Relaxed surfaces of Ce3O2Se3 (I4/mmm)

Miller indices refer to the conventional cell with roughly a = 4.1 Å, c = 22.3 Å. A slab's termination, or an adsorbate's site, needn't be the most stable one. Unless it was free, the lattice is the bulk crystal's, which may come from another functional.

A (001) slab (12 Ce, 8 O and 12 Se atoms, net moment 8 μB), relaxed in r2SCAN with the first 8 atoms held:
32
Lattice="8.1092 0 0 4.0546 8.1278 0 0 0 26.6031" pbc="T T F"
Ce 0 0.001 11.641
Ce 4.055 0.001 11.641
Ce 4.055 4.065 11.641
Ce 8.109 4.065 11.641
Se 2.027 2.033 13.075
Se 6.082 2.033 13.075
Se 6.082 6.097 13.075
Se 10.137 6.097 13.075
Se 8.11 0.143 7.744
Se 4.058 3.927 7.748
Ce 5.938 6.097 9.217
Ce 10.294 6.098 9.216
Ce 2.038 2.036 9.288
Ce 6.093 2.03 9.289
O 8.117 6.099 9.96
O 6.123 4.08 10.347
O 6.123 8.115 10.343
O 4.059 1.932 10.36
O 8.114 2.13 10.361
O 10.114 4.078 10.355
O 4.062 6.1 10.45
O 10.115 8.117 10.353
Se 4.055 4.074 15.019
Se 8.109 4.057 15.029
Ce 2.023 2.162 16.008
Ce 6.086 2.163 16.01
Ce 6.076 5.967 16.008
Ce 10.142 5.966 16.01
Se 4.055 0 16.333
Se 8.109 0.001 16.338
Se 2.033 4.061 17.991
Se 6.08 4.068 17.991

A (112) slab (24 Ce, 16 O and 24 Se atoms, net moment 16 μB), relaxed in r2SCAN:
64
Lattice="11.3913 0 0 0.009 11.4813 0 0 0 26.0795" pbc="T T F"
Se 7.86 2.854 7.931
Se 7.864 8.594 7.931
Ce 6.859 5.724 8.434
Ce 6.863 11.465 8.434
Ce 10.647 2.853 8.732
Se 10.255 5.724 8.723
Ce 10.651 8.594 8.732
Se 10.259 11.464 8.723
O 5.222 1.29 9.088
O 5.225 4.419 9.088
O 5.227 7.031 9.088
O 5.229 10.16 9.088
Se 2.041 2.855 9.514
Se 2.046 8.596 9.514
Ce 3.597 5.726 10.018
Ce 3.602 11.467 10.018
Ce 5.805 2.854 10.57
Ce 5.809 8.595 10.57
Se 7.251 5.724 11.266
Se 7.255 11.465 11.266
Se 9.82 2.854 11.522
Se 9.824 8.595 11.522
Ce 10.11 5.724 11.636
Ce 10.115 11.465 11.636
O 4.264 1.421 11.662
O 4.266 4.289 11.662
O 4.268 7.162 11.662
O 4.27 10.03 11.662
Se 1.443 5.727 12.321
Se 1.448 11.467 12.321
Ce 2.725 2.856 12.621
Ce 2.729 8.597 12.621
Ce 5.054 5.725 13.458
Ce 5.059 11.466 13.458
Se 6.335 2.854 13.758
Se 6.34 8.595 13.758
O 3.51 1.419 14.417
Ce 9.06 2.857 14.443
O 3.513 4.292 14.417
O 3.515 7.16 14.417
Ce 9.064 8.597 14.443
O 3.518 10.033 14.417
Se 9.35 5.727 14.557
Se 9.355 11.467 14.557
Se 0.528 2.857 14.814
Se 0.533 8.598 14.814
Ce 1.974 5.727 15.509
Ce 1.979 11.467 15.509
Ce 4.182 2.855 16.061
Ce 4.186 8.596 16.061
Se 5.737 5.726 16.566
Se 5.742 11.466 16.566
O 2.552 1.55 16.992
O 2.554 4.162 16.992
O 2.557 7.291 16.992
O 2.559 9.903 16.992
Ce 8.523 5.728 17.348
Ce 8.528 11.468 17.348
Se 8.915 2.857 17.357
Se 8.92 8.598 17.357
Ce 0.92 2.857 17.646
Ce 0.924 8.598 17.646
Se 11.31 5.727 18.148
Se 11.315 11.468 18.148
